Relaxed structures from a DFT study of the etch step (*O)2SiF2 + NH3(g) → (*O)SiF2(NH2) + *OH (NH3 breaking the Si-O back bond; once the site has reacted with 1 HF) on α-cristobalite SiO2(101) with 4.9 single silanols per nm²

They can include metastable forms, forms that only their symmetry keeps from distorting, and reference structures, such as a clean host or a free molecule. Many lattices were held, and may come from another functional. Learned potentials proposed many of the starting structures, and made any amorphous part.

A slab (2 F, 19 H, 1 N, 63 O and 32 Si atoms), relaxed in r2SCAN+rVV10 with the first 40 atoms held:
117
Lattice="12.8567 0 0 -2.0524 12.6918 0 0 0 25" pbc="T T F"
H 7.08 2.814 6
H 3.353 5.987 6
H -0.375 9.16 6
H 8.755 12.333 6
H 1.73 0.184 6.474
H 10.859 3.357 6.474
H 7.132 6.53 6.474
H 3.405 9.703 6.474
O 5.86 1.102 7.332
O 2.133 4.275 7.332
O 11.262 7.448 7.332
O 7.535 10.621 7.332
Si 6.589 2.542 7.355
Si 2.862 5.715 7.355
Si -0.866 8.888 7.355
Si 8.264 12.061 7.355
Si 2.254 0.295 7.843
O 9.267 0.518 7.774
Si 11.383 3.467 7.843
O 5.539 3.691 7.774
Si 7.656 6.64 7.843
O 1.812 6.864 7.774
Si 3.929 9.813 7.843
O 10.941 10.037 7.774
O 0 2.816 7.898
O 9.129 5.989 7.898
O 5.402 9.162 7.898
O 1.675 12.335 7.898
Si 5.232 0.017 8.345
O 2.383 1.84 8.29
Si 1.505 3.19 8.345
O 11.512 5.013 8.29
Si 10.634 6.363 8.345
O 7.785 8.186 8.29
Si 6.907 9.536 8.345
O 4.058 11.358 8.29
O 7.806 2.577 8.414
O 4.078 5.75 8.414
O 0.351 8.923 8.414
O 9.481 12.096 8.414
Si 9.104 1.717 8.86
O 10.407 2.673 8.866
Si 5.38 4.894 8.852
O 6.68 5.851 8.863
Si 1.65 8.065 8.855
O 2.954 9.02 8.864
Si 10.779 11.238 8.851
O -0.771 12.19 8.867
O 5.238 0.636 9.831
O 1.525 3.825 9.828
O 10.654 7.028 9.814
O 6.969 10.176 9.822
O 10.561 10.671 10.347
O 8.9 1.135 10.36
O 5.198 4.327 10.354
O 1.456 7.494 10.354
O 0.015 2.202 11.24
O 9.125 5.435 11.222
Si 9.961 6.82 11.25
O 5.493 8.496 11.234
Si 6.24 9.928 11.234
H 5.317 11.956 11.216
Si 4.637 0.52 11.322
Si 0.828 3.602 11.262
O 5.11 11.057 11.502
O 1.866 11.777 11.503
O 3.559 1.701 11.576
O -0.177 4.831 11.566
O 8.966 8.054 11.569
Si 9.359 1.429 11.901
Si 5.668 4.55 11.889
Si 1.917 7.717 11.893
Si 11.059 10.906 11.871
O 7.136 3.935 12.149
O 3.393 7.106 12.134
O -0.319 10.297 12.058
O 10.818 0.778 12.168
O 9.552 3.016 12.156
O -1.698 12.473 12.238
O 5.893 0.758 12.302
O 5.787 6.113 12.271
O 2.026 9.278 12.273
Si 12.371 1.152 12.378
O 1.965 3.609 12.418
Si 8.679 4.357 12.356
O 11.118 6.813 12.382
Si 4.94 7.48 12.376
O 7.38 10.018 12.396
Si 1.203 10.657 12.473
Si -0.417 5.939 12.726
Si 8.722 9.157 12.729
Si 3.326 2.799 12.751
O 4.593 3.8 12.833
O 0.86 6.926 12.833
O 9.997 10.145 12.838
O 8.3 0.729 12.872
Si 6.797 0.626 13.647
O -0.237 1.822 13.846
O 8.934 5.019 13.822
O 5.147 8.186 13.832
H 4.69 10.88 13.972
O 1.242 11.146 14.012
H 6.249 11.384 13.955
H 9.847 4.97 14.144
O -0.783 5.2 14.133
O 8.356 8.43 14.142
H 0.657 1.723 14.202
O 3.049 2.091 14.187
H 6.056 8.162 14.167
H -0.385 4.337 14.299
H 8.77 7.579 14.33
N 5.315 11.622 14.294
H 1.94 11.759 14.284
F 5.384 0.228 14.579
H 3.778 1.595 14.583
F 7.048 1.876 14.606
H 5.297 11.594 15.313

A slab (2 F, 19 H, 1 N, 63 O and 32 Si atoms), relaxed in r2SCAN+rVV10 with the first 40 atoms held:
117
Lattice="12.8567 0 0 -2.0524 12.6918 0 0 0 25" pbc="T T F"
H 7.08 2.814 6
H 3.353 5.987 6
H -0.375 9.16 6
H 8.755 12.333 6
H 1.73 0.184 6.474
H 10.859 3.357 6.474
H 7.132 6.53 6.474
H 3.405 9.703 6.474
O 5.86 1.102 7.332
O 2.133 4.275 7.332
O 11.262 7.448 7.332
O 7.535 10.621 7.332
Si 6.589 2.542 7.355
Si 2.862 5.715 7.355
Si -0.866 8.888 7.355
Si 8.264 12.061 7.355
Si 2.254 0.295 7.843
O 9.267 0.518 7.774
Si 11.383 3.467 7.843
O 5.539 3.691 7.774
Si 7.656 6.64 7.843
O 1.812 6.864 7.774
Si 3.929 9.813 7.843
O 10.941 10.037 7.774
O 0 2.816 7.898
O 9.129 5.989 7.898
O 5.402 9.162 7.898
O 1.675 12.335 7.898
Si 5.232 0.017 8.345
O 2.383 1.84 8.29
Si 1.505 3.19 8.345
O 11.512 5.013 8.29
Si 10.634 6.363 8.345
O 7.785 8.186 8.29
Si 6.907 9.536 8.345
O 4.058 11.358 8.29
O 7.806 2.577 8.414
O 4.078 5.75 8.414
O 0.351 8.923 8.414
O 9.481 12.096 8.414
Si 9.11 1.724 8.839
Si 10.778 11.238 8.848
O 10.41 2.679 8.868
Si 5.378 4.892 8.856
O 6.683 5.844 8.866
Si 1.651 8.062 8.851
O 2.952 9.021 8.865
O -0.773 12.191 8.866
O 1.52 3.907 9.781
O 10.653 6.996 9.829
O 6.939 10.154 9.831
O 5.23 0.599 9.876
O 8.935 1.14 10.333
O 1.457 7.454 10.335
O 10.552 10.659 10.336
O 5.195 4.301 10.352
O 0.241 2.154 11.208
Si 0.877 3.643 11.225
O 9.212 5.318 11.246
O 5.533 8.399 11.218
Si 4.513 0.434 11.32
Si 9.981 6.746 11.27
Si 6.236 9.857 11.255
O 1.712 11.697 11.368
O 3.466 1.654 11.564
O -0.225 4.769 11.576
O 8.962 7.954 11.603
O 5.092 10.95 11.591
Si 9.53 1.33 11.819
H 5.448 11.838 11.781
Si 5.692 4.468 11.888
Si 1.946 7.65 11.867
Si 11.075 10.834 11.858
O 11.021 0.768 12.025
O -0.339 10.14 12.032
O 7.168 3.856 12.106
O 3.416 7.029 12.099
O 2.068 9.216 12.231
O -1.565 12.393 12.236
Si 12.564 1.111 12.333
O 9.557 2.882 12.253
O 2.064 3.787 12.307
O 5.793 6.02 12.307
Si 8.707 4.254 12.37
O 11.137 6.777 12.404
Si 4.961 7.402 12.37
O 7.402 9.942 12.385
Si 1.179 10.555 12.398
O 5.598 0.572 12.539
O 8.56 0.358 12.705
Si 3.285 2.807 12.703
Si -0.404 5.896 12.736
Si 8.732 9.09 12.738
O 4.659 3.651 12.835
O 0.889 6.863 12.812
O 9.996 10.101 12.82
H 6.927 12.619 13.457
H 4.595 10.825 13.662
O -0.109 1.788 13.8
O 8.921 4.919 13.841
O 5.134 8.108 13.825
O 1.255 11.094 13.923
Si 5.986 0.36 14.082
H 0.813 1.828 14.115
O 2.76 2.185 14.111
H 9.83 4.893 14.176
O -0.75 5.172 14.154
H 6.04 8.16 14.159
O 8.393 8.391 14.17
H -0.326 4.325 14.338
H 2.123 10.999 14.347
H 8.801 7.539 14.361
N 4.269 11.436 14.404
F 7.036 1.43 14.574
H 3.336 1.577 14.596
F 4.757 0.731 15.046
H 4.545 11.111 15.318

A slab (2 F, 19 H, 1 N, 63 O and 32 Si atoms), relaxed in r2SCAN+rVV10 with the first 40 atoms held:
117
Lattice="12.8567 0 0 -2.0524 12.6918 0 0 0 25" pbc="T T F"
H 7.08 2.814 6
H 3.353 5.987 6
H -0.375 9.16 6
H 8.755 12.333 6
H 1.73 0.184 6.474
H 10.859 3.357 6.474
H 7.132 6.53 6.474
H 3.405 9.703 6.474
O 5.86 1.102 7.332
O 2.133 4.275 7.332
O 11.262 7.448 7.332
O 7.535 10.621 7.332
Si 6.589 2.542 7.355
Si 2.862 5.715 7.355
Si -0.866 8.888 7.355
Si 8.264 12.061 7.355
Si 2.254 0.295 7.843
O 9.267 0.518 7.774
Si 11.383 3.467 7.843
O 5.539 3.691 7.774
Si 7.656 6.64 7.843
O 1.812 6.864 7.774
Si 3.929 9.813 7.843
O 10.941 10.037 7.774
O 0 2.816 7.898
O 9.129 5.989 7.898
O 5.402 9.162 7.898
O 1.675 12.335 7.898
Si 5.232 0.017 8.345
O 2.383 1.84 8.29
Si 1.505 3.19 8.345
O 11.512 5.013 8.29
Si 10.634 6.363 8.345
O 7.785 8.186 8.29
Si 6.907 9.536 8.345
O 4.058 11.358 8.29
O 7.806 2.577 8.414
O 4.078 5.75 8.414
O 0.351 8.923 8.414
O 9.481 12.096 8.414
Si 9.104 1.719 8.844
O 10.408 2.669 8.869
Si 5.379 4.892 8.854
O 6.679 5.848 8.862
Si 1.651 8.066 8.856
O 2.952 9.026 8.863
Si 10.779 11.237 8.851
O -0.772 12.191 8.864
O 5.302 0.623 9.847
O 1.494 3.848 9.818
O 10.644 7.027 9.812
O 6.962 10.159 9.825
O 8.884 1.096 10.328
O 5.198 4.294 10.341
O 10.573 10.668 10.345
O 1.468 7.517 10.362
H 5.308 11.902 10.719
Si 4.584 0.511 11.289
O 0.041 2.273 11.322
Si 0.836 3.685 11.283
O 9.082 5.53 11.296
Si 9.961 6.886 11.262
Si 6.251 9.999 11.269
O 5.481 8.584 11.36
O 5.197 11.232 11.406
O 1.752 11.793 11.355
O 3.543 1.731 11.497
O -0.161 4.914 11.597
O 8.998 8.149 11.552
Si 9.41 1.451 11.824
Si 5.684 4.534 11.872
Si 1.95 7.745 11.896
Si 11.068 10.927 11.866
O 9.582 3.039 12.016
O 10.843 0.774 12.105
O 7.154 3.904 12.117
O 3.412 7.115 12.131
O -0.321 10.291 12.079
O 5.797 6.107 12.197
O -1.654 12.506 12.182
Si 8.696 4.361 12.347
O 2.057 9.316 12.272
Si 12.387 1.16 12.381
O 2.026 3.711 12.378
O 11.134 6.886 12.373
Si 4.958 7.472 12.425
O 7.403 10.09 12.402
Si 1.214 10.682 12.399
O 5.694 0.675 12.452
Si 3.327 2.809 12.701
Si 8.729 9.225 12.737
O 4.626 3.766 12.829
Si -0.4 6.028 12.761
O 8.354 0.839 12.878
O 0.884 7.003 12.856
O 10.008 10.214 12.86
Si 6.909 0.501 13.471
O 9.048 4.878 13.836
O 12.509 1.719 13.905
O 5.121 8.01 13.941
O 1.398 11.372 13.867
O 2.958 2.04 14.088
O 8.388 8.466 14.136
H 0.539 1.956 14.211
O -0.641 5.347 14.211
H 6.015 8.215 14.245
F 4.85 11.782 14.162
H 3.371 1.189 14.268
H 8.867 7.656 14.343
H 11.292 5.109 14.363
H 9.302 4.13 14.484
H 1.521 10.79 14.622
F 6.669 1.527 14.654
H 10.738 2.463 14.968
H 9.178 2.126 15.352
N 9.885 2.855 15.368
H 10.077 3.056 16.344

A slab (2 F, 19 H, 1 N, 63 O and 32 Si atoms), relaxed in r2SCAN+rVV10 with the first 40 atoms held:
117
Lattice="12.8567 0 0 -2.0524 12.6918 0 0 0 25" pbc="T T F"
H 7.08 2.814 6
H 3.353 5.987 6
H -0.375 9.16 6
H 8.755 12.333 6
H 1.73 0.184 6.474
H 10.859 3.357 6.474
H 7.132 6.53 6.474
H 3.405 9.703 6.474
O 5.86 1.102 7.332
O 2.133 4.275 7.332
O 11.262 7.448 7.332
O 7.535 10.621 7.332
Si 6.589 2.542 7.355
Si 2.862 5.715 7.355
Si -0.866 8.888 7.355
Si 8.264 12.061 7.355
Si 2.254 0.295 7.843
O 9.267 0.518 7.774
Si 11.383 3.467 7.843
O 5.539 3.691 7.774
Si 7.656 6.64 7.843
O 1.812 6.864 7.774
Si 3.929 9.813 7.843
O 10.941 10.037 7.774
O 0 2.816 7.898
O 9.129 5.989 7.898
O 5.402 9.162 7.898
O 1.675 12.335 7.898
Si 5.232 0.017 8.345
O 2.383 1.84 8.29
Si 1.505 3.19 8.345
O 11.512 5.013 8.29
Si 10.634 6.363 8.345
O 7.785 8.186 8.29
Si 6.907 9.536 8.345
O 4.058 11.358 8.29
O 7.806 2.577 8.414
O 4.078 5.75 8.414
O 0.351 8.923 8.414
O 9.481 12.096 8.414
Si 5.374 4.892 8.85
Si 1.653 8.068 8.847
Si 9.105 1.721 8.851
O 10.41 2.67 8.869
O 6.678 5.844 8.864
O 2.953 9.028 8.863
Si 10.779 11.236 8.854
O -0.772 12.191 8.864
O 5.299 0.63 9.844
O 1.498 3.837 9.824
O 10.674 7.005 9.824
O 6.957 10.152 9.829
O 5.136 4.295 10.328
O 1.477 7.502 10.345
O 10.58 10.659 10.348
O 8.892 1.137 10.352
H 5.298 11.862 10.785
O 9.072 5.46 11.209
Si 4.562 0.49 11.271
O 0.036 2.235 11.299
Si 0.828 3.649 11.278
Si 9.959 6.811 11.257
O 5.494 8.53 11.339
Si 6.259 9.953 11.275
O 1.738 11.766 11.302
O 5.19 11.169 11.448
O 3.507 1.697 11.491
O 9.002 8.078 11.547
O -0.166 4.877 11.601
Si 9.39 1.47 11.866
Si 5.649 4.498 11.852
Si 1.957 7.744 11.872
Si 11.056 10.9 11.879
O 7.116 3.847 12.016
O 10.823 0.793 12.149
O 9.554 3.047 12.139
O 3.407 7.097 12.137
O -0.321 10.297 12.106
O 5.78 6.061 12.217
O 2.079 9.315 12.234
O -1.692 12.477 12.21
Si 8.625 4.37 12.329
O 5.659 0.644 12.446
Si 12.378 1.15 12.392
O 2.004 3.68 12.393
O 11.093 6.767 12.414
Si 4.96 7.44 12.421
O 7.413 10.021 12.406
Si 1.223 10.672 12.382
Si 3.305 2.771 12.698
Si 8.736 9.144 12.741
O 4.605 3.724 12.822
Si -0.387 5.997 12.758
O 0.864 7.024 12.817
O 8.316 0.809 12.875
O 10.007 10.147 12.854
Si 6.869 0.531 13.481
O 8.8 5.028 13.783
O 12.567 1.745 13.896
O 5.126 8.002 13.929
O 1.423 11.324 13.867
O 2.932 2.004 14.087
O 8.412 8.356 14.126
H 0.627 1.852 14.189
O -0.544 5.324 14.23
H 8.729 7.445 14.207
H 6.024 8.183 14.236
F 4.77 11.833 14.222
H 3.348 1.154 14.274
H 2.125 10.943 14.404
H 9.285 4.434 14.466
F 6.608 1.599 14.616
H 0.276 5.249 14.726
H 10.947 3.092 14.881
N 10.134 3.414 15.403
H 9.629 2.591 15.717
H 10.483 3.89 16.227

A slab (2 F, 19 H, 1 N, 63 O and 32 Si atoms), relaxed in r2SCAN+rVV10 with the first 40 atoms held:
117
Lattice="12.8567 0 0 -2.0524 12.6918 0 0 0 25" pbc="T T F"
H 7.08 2.814 6
H 3.353 5.987 6
H -0.375 9.16 6
H 8.755 12.333 6
H 1.73 0.184 6.474
H 10.859 3.357 6.474
H 7.132 6.53 6.474
H 3.405 9.703 6.474
O 5.86 1.102 7.332
O 2.133 4.275 7.332
O 11.262 7.448 7.332
O 7.535 10.621 7.332
Si 6.589 2.542 7.355
Si 2.862 5.715 7.355
Si -0.866 8.888 7.355
Si 8.264 12.061 7.355
Si 2.254 0.295 7.843
O 9.267 0.518 7.774
Si 11.383 3.467 7.843
O 5.539 3.691 7.774
Si 7.656 6.64 7.843
O 1.812 6.864 7.774
Si 3.929 9.813 7.843
O 10.941 10.037 7.774
O 0 2.816 7.898
O 9.129 5.989 7.898
O 5.402 9.162 7.898
O 1.675 12.335 7.898
Si 5.232 0.017 8.345
O 2.383 1.84 8.29
Si 1.505 3.19 8.345
O 11.512 5.013 8.29
Si 10.634 6.363 8.345
O 7.785 8.186 8.29
Si 6.907 9.536 8.345
O 4.058 11.358 8.29
O 7.806 2.577 8.414
O 4.078 5.75 8.414
O 0.351 8.923 8.414
O 9.481 12.096 8.414
Si 5.371 4.893 8.849
Si 1.652 8.066 8.848
Si 10.781 11.236 8.847
Si 9.107 1.723 8.854
O 10.409 2.674 8.868
O 6.681 5.839 8.866
O 2.953 9.027 8.862
O -0.773 12.193 8.864
O 5.316 0.625 9.843
O 1.484 3.842 9.822
O 10.673 6.991 9.83
O 6.958 10.135 9.84
O 5.104 4.309 10.328
O 1.462 7.494 10.337
O 10.59 10.632 10.33
O 8.912 1.162 10.364
H 5.202 11.735 10.811
Si 4.577 0.457 11.268
O 0.037 2.24 11.302
Si 0.832 3.656 11.289
O 9.112 5.434 11.251
Si 10.001 6.794 11.281
O 5.539 8.427 11.31
Si 6.263 9.872 11.279
O 1.776 11.721 11.274
O 3.506 1.644 11.491
O 5.172 11.058 11.497
O 9.014 8.047 11.567
O -0.156 4.87 11.652
Si 5.632 4.453 11.849
Si -1.759 10.892 11.845
Si 9.406 1.44 11.889
O 7.109 3.799 11.931
Si 1.95 7.708 11.867
O 3.403 7.033 12.074
O -0.29 10.273 12.082
O -1.653 12.47 12.144
O 10.848 0.777 12.155
O 9.538 3.014 12.241
O 2.117 9.281 12.224
Si 8.593 4.325 12.309
O 5.78 5.999 12.294
O 5.68 0.599 12.437
Si 12.409 1.132 12.379
O 2.031 3.649 12.377
O 11.115 6.763 12.442
Si 4.94 7.383 12.405
O 7.401 9.92 12.434
Si 1.259 10.635 12.362
Si 3.304 2.718 12.699
Si 8.786 9.141 12.738
O 4.625 3.646 12.822
O 0.861 7.031 12.822
O 10.038 10.162 12.833
O 8.334 0.73 12.865
Si -0.367 5.97 12.851
Si 6.88 0.521 13.486
O 8.657 4.91 13.824
O 1.444 11.304 13.842
O -0.234 1.658 13.899
O 5.032 8.004 13.897
H 8.402 5.829 13.97
O 2.928 1.939 14.079
H 3.293 1.058 14.226
H 0.676 1.855 14.169
H 5.885 8.306 14.226
O 8.572 8.374 14.167
O -0.417 5.376 14.316
F 4.757 11.856 14.284
H 2.145 10.935 14.388
F 6.635 1.649 14.562
H 11.787 4.699 14.72
H 9.328 8.341 14.759
H 11.16 2.706 15.04
H 9.886 3.758 15.168
N 10.856 3.597 15.424
H 10.918 3.542 16.433

A slab (2 F, 19 H, 1 N, 63 O and 32 Si atoms), relaxed in r2SCAN+rVV10 with the first 40 atoms held:
117
Lattice="12.8567 0 0 -2.0524 12.6918 0 0 0 25" pbc="T T F"
H 7.08 2.814 6
H 3.353 5.987 6
H -0.375 9.16 6
H 8.755 12.333 6
H 1.73 0.184 6.474
H 10.859 3.357 6.474
H 7.132 6.53 6.474
H 3.405 9.703 6.474
O 5.86 1.102 7.332
O 2.133 4.275 7.332
O 11.262 7.448 7.332
O 7.535 10.621 7.332
Si 6.589 2.542 7.355
Si 2.862 5.715 7.355
Si -0.866 8.888 7.355
Si 8.264 12.061 7.355
Si 2.254 0.295 7.843
O 9.267 0.518 7.774
Si 11.383 3.467 7.843
O 5.539 3.691 7.774
Si 7.656 6.64 7.843
O 1.812 6.864 7.774
Si 3.929 9.813 7.843
O 10.941 10.037 7.774
O 0 2.816 7.898
O 9.129 5.989 7.898
O 5.402 9.162 7.898
O 1.675 12.335 7.898
Si 5.232 0.017 8.345
O 2.383 1.84 8.29
Si 1.505 3.19 8.345
O 11.512 5.013 8.29
Si 10.634 6.363 8.345
O 7.785 8.186 8.29
Si 6.907 9.536 8.345
O 4.058 11.358 8.29
O 7.806 2.577 8.414
O 4.078 5.75 8.414
O 0.351 8.923 8.414
O 9.481 12.096 8.414
Si 9.108 1.721 8.845
O 10.408 2.675 8.867
Si 5.38 4.893 8.851
O 6.679 5.85 8.862
Si 1.65 8.064 8.852
O 2.952 9.022 8.864
Si 10.781 11.237 8.853
O -0.773 12.194 8.864
O 1.504 3.844 9.818
O 10.639 7.034 9.812
O 6.958 10.151 9.828
O 5.272 0.619 9.853
O 8.909 1.116 10.337
O 5.203 4.299 10.341
O 1.448 7.482 10.344
O 10.587 10.664 10.349
H 5.341 11.963 10.783
O 9.061 5.507 11.235
Si 9.925 6.875 11.246
Si 4.547 0.505 11.296
O -0.023 2.258 11.255
Si 0.798 3.654 11.252
Si 6.215 10.002 11.257
O 5.428 8.595 11.352
O 5.154 11.225 11.378
O 1.716 11.785 11.363
O 3.506 1.735 11.5
O -0.199 4.889 11.549
O 8.959 8.13 11.556
Si 9.376 1.48 11.855
Si 5.652 4.558 11.878
Si 1.912 7.721 11.879
Si 11.047 10.932 11.88
O 9.554 3.069 12.054
O 3.37 7.09 12.136
O 10.805 0.813 12.191
O 7.118 3.94 12.169
O 5.767 6.132 12.195
O 2.03 9.294 12.214
O -0.346 10.321 12.152
O -1.704 12.513 12.188
Si 8.66 4.387 12.341
Si 12.365 1.183 12.38
O 1.948 3.668 12.391
O 11.081 6.852 12.382
Si 4.91 7.485 12.422
O 7.366 10.089 12.397
Si 1.208 10.666 12.424
O 5.637 0.676 12.472
Si 3.291 2.818 12.697
Si -0.447 5.99 12.715
Si 8.692 9.218 12.731
O 8.26 0.861 12.824
O 4.569 3.801 12.811
O 0.829 6.976 12.83
O 9.968 10.209 12.846
Si 6.858 0.531 13.503
O 8.941 4.972 13.83
O -0.238 1.807 13.864
O 5.056 8.034 13.934
O 1.424 11.231 13.933
O 2.942 2.089 14.11
H 9.862 4.955 14.13
O -0.815 5.251 14.122
O 8.341 8.48 14.138
H 0.677 1.763 14.181
H 5.945 8.24 14.249
F 4.751 11.793 14.159
H -0.337 4.446 14.35
H 8.791 7.657 14.355
H 2.201 10.91 14.402
H 7.707 11.851 14.418
H 3.592 1.501 14.507
F 6.564 1.559 14.66
H 10.514 0.403 15.139
N 7.65 12.488 15.208
H 7.784 11.922 16.039

A slab (2 F, 19 H, 1 N, 63 O and 32 Si atoms), relaxed in r2SCAN+rVV10 with the first 40 atoms held:
117
Lattice="12.8567 0 0 -2.0524 12.6918 0 0 0 25" pbc="T T F"
H 7.08 2.814 6
H 3.353 5.987 6
H -0.375 9.16 6
H 8.755 12.333 6
H 1.73 0.184 6.474
H 10.859 3.357 6.474
H 7.132 6.53 6.474
H 3.405 9.703 6.474
O 5.86 1.102 7.332
O 2.133 4.275 7.332
O 11.262 7.448 7.332
O 7.535 10.621 7.332
Si 6.589 2.542 7.355
Si 2.862 5.715 7.355
Si -0.866 8.888 7.355
Si 8.264 12.061 7.355
Si 2.254 0.295 7.843
O 9.267 0.518 7.774
Si 11.383 3.467 7.843
O 5.539 3.691 7.774
Si 7.656 6.64 7.843
O 1.812 6.864 7.774
Si 3.929 9.813 7.843
O 10.941 10.037 7.774
O 0 2.816 7.898
O 9.129 5.989 7.898
O 5.402 9.162 7.898
O 1.675 12.335 7.898
Si 5.232 0.017 8.345
O 2.383 1.84 8.29
Si 1.505 3.19 8.345
O 11.512 5.013 8.29
Si 10.634 6.363 8.345
O 7.785 8.186 8.29
Si 6.907 9.536 8.345
O 4.058 11.358 8.29
O 7.806 2.577 8.414
O 4.078 5.75 8.414
O 0.351 8.923 8.414
O 9.481 12.096 8.414
Si 10.778 11.238 8.85
Si 9.105 1.719 8.854
O 10.409 2.673 8.866
Si 5.379 4.892 8.853
O 6.682 5.845 8.864
Si 1.653 8.066 8.853
O 2.954 9.021 8.866
O -0.772 12.19 8.867
O 5.243 0.643 9.834
O 1.539 3.856 9.813
O 10.662 7.02 9.818
O 6.905 10.178 9.82
O 5.193 4.297 10.345
O 10.559 10.666 10.345
O 8.923 1.163 10.367
O 1.461 7.503 10.358
O 0.123 2.17 11.219
O 9.132 5.424 11.221
O 5.598 8.371 11.216
Si 6.212 9.881 11.246
Si 4.542 0.453 11.27
Si 0.866 3.61 11.251
Si 9.971 6.81 11.255
O 1.741 11.706 11.326
O 3.433 1.618 11.511
O 5.067 10.975 11.535
O -0.183 4.795 11.571
O 8.986 8.041 11.584
Si 9.473 1.44 11.861
Si 5.67 4.458 11.886
Si 1.938 7.693 11.895
Si 11.046 10.87 11.873
O 10.919 0.787 12.122
O 7.158 3.863 12.109
O 3.419 7.102 12.124
O -0.353 10.204 12.084
H 6.555 0.642 12.24
O 9.608 3.018 12.169
O -1.631 12.433 12.246
Si 8.684 4.336 12.34
O 5.762 6.004 12.323
O 2.015 9.252 12.322
Si 12.474 1.135 12.364
O 2.016 3.659 12.392
O 11.132 6.786 12.385
Si 4.982 7.415 12.375
O 7.379 9.995 12.377
Si 1.179 10.628 12.383
O 5.615 0.645 12.471
H 4.929 11.135 12.499
Si 3.3 2.719 12.698
Si -0.406 5.911 12.727
Si 8.703 9.146 12.739
O 4.621 3.642 12.807
O 0.881 6.888 12.828
O 9.98 10.14 12.849
O 8.421 0.738 12.885
O -0.145 1.818 13.824
O 8.896 4.99 13.818
O 5.193 8.116 13.831
O 1.355 11.349 13.847
H 0.774 1.801 14.137
O 2.924 1.973 14.103
O -0.762 5.18 14.14
H 6.114 8.146 14.133
O 8.348 8.399 14.145
H 9.801 4.947 14.16
H 3.358 1.127 14.268
H -0.379 4.308 14.297
H 8.734 7.528 14.297
N 5.029 11.523 14.287
Si 6.26 12.687 14.319
H 4.062 11.812 14.368
H 1.028 10.858 14.606
H 5.183 10.617 14.711
F 7.617 11.975 14.681
F 8.063 1.122 15.396

A slab (2 F, 19 H, 1 N, 63 O and 32 Si atoms), relaxed in r2SCAN+rVV10 with the first 40 atoms held:
117
Lattice="12.8567 0 0 -2.0524 12.6918 0 0 0 25" pbc="T T F"
H 7.08 2.814 6
H 3.353 5.987 6
H -0.375 9.16 6
H 8.755 12.333 6
H 1.73 0.184 6.474
H 10.859 3.357 6.474
H 7.132 6.53 6.474
H 3.405 9.703 6.474
O 5.86 1.102 7.332
O 2.133 4.275 7.332
O 11.262 7.448 7.332
O 7.535 10.621 7.332
Si 6.589 2.542 7.355
Si 2.862 5.715 7.355
Si -0.866 8.888 7.355
Si 8.264 12.061 7.355
Si 2.254 0.295 7.843
O 9.267 0.518 7.774
Si 11.383 3.467 7.843
O 5.539 3.691 7.774
Si 7.656 6.64 7.843
O 1.812 6.864 7.774
Si 3.929 9.813 7.843
O 10.941 10.037 7.774
O 0 2.816 7.898
O 9.129 5.989 7.898
O 5.402 9.162 7.898
O 1.675 12.335 7.898
Si 5.232 0.017 8.345
O 2.383 1.84 8.29
Si 1.505 3.19 8.345
O 11.512 5.013 8.29
Si 10.634 6.363 8.345
O 7.785 8.186 8.29
Si 6.907 9.536 8.345
O 4.058 11.358 8.29
O 7.806 2.577 8.414
O 4.078 5.75 8.414
O 0.351 8.923 8.414
O 9.481 12.096 8.414
Si 5.372 4.889 8.848
Si 1.653 8.066 8.85
Si 9.103 1.715 8.854
O 10.406 2.673 8.865
O 6.681 5.838 8.868
O 2.958 9.025 8.873
Si 10.78 11.239 8.851
O -0.773 12.193 8.864
O 5.277 0.654 9.824
O 1.54 3.865 9.811
O 10.669 6.999 9.829
O 6.903 10.164 9.832
O 8.921 1.119 10.349
O 5.125 4.289 10.328
O 10.587 10.667 10.349
O 1.482 7.498 10.352
O 1.769 11.632 11.16
Si 4.584 0.374 11.25
O 0.198 2.212 11.296
Si 0.95 3.642 11.293
Si 10.05 6.834 11.307
O 5.726 8.278 11.254
Si 6.268 9.809 11.274
O 9.181 5.474 11.354
O 3.509 1.536 11.57
O 9.087 8.089 11.624
H 4.157 10.331 11.626
O 5.008 10.792 11.621
O -0.063 4.841 11.665
Si 9.522 1.413 11.82
Si 5.717 4.374 11.828
O 7.21 3.76 11.87
Si 2.03 7.708 11.863
Si -1.746 10.892 11.865
O 10.974 0.742 12.001
O 3.498 7.072 12.042
O 9.679 3 12.086
O -0.296 10.195 12.059
O 2.171 9.293 12.214
O -1.542 12.457 12.209
Si 8.692 4.267 12.301
O 5.812 5.895 12.343
Si 1.236 10.617 12.31
H 4.393 12.507 12.288
O 5.679 0.397 12.447
Si 12.5 1.124 12.362
O 2.173 3.668 12.359
O 11.234 6.805 12.407
Si 5.057 7.318 12.389
O 7.437 10.028 12.367
Si 3.382 2.662 12.727
O 4.769 3.505 12.823
Si -0.279 5.982 12.804
Si 8.776 9.205 12.758
O 8.512 0.753 12.904
O 0.982 6.993 12.854
O 10.041 10.208 12.867
O 8.746 4.77 13.845
O 5.179 8.007 13.846
O 1.374 11.331 13.773
O -0.278 1.722 13.866
O 3.012 1.948 14.142
H 6.416 2.488 14.139
H 3.188 1 14.196
H 0.598 1.882 14.239
H 6.065 8.184 14.188
O 8.403 8.502 14.178
H 2.255 11.318 14.164
O -0.407 5.35 14.285
Si 8.054 0.861 14.44
H 8.343 4.106 14.433
H 11.77 4.686 14.432
H 8.973 7.8 14.505
N 7.216 2.31 14.743
F 5.181 12.241 14.772
F 9.297 0.842 15.411
H 6.941 2.471 15.705
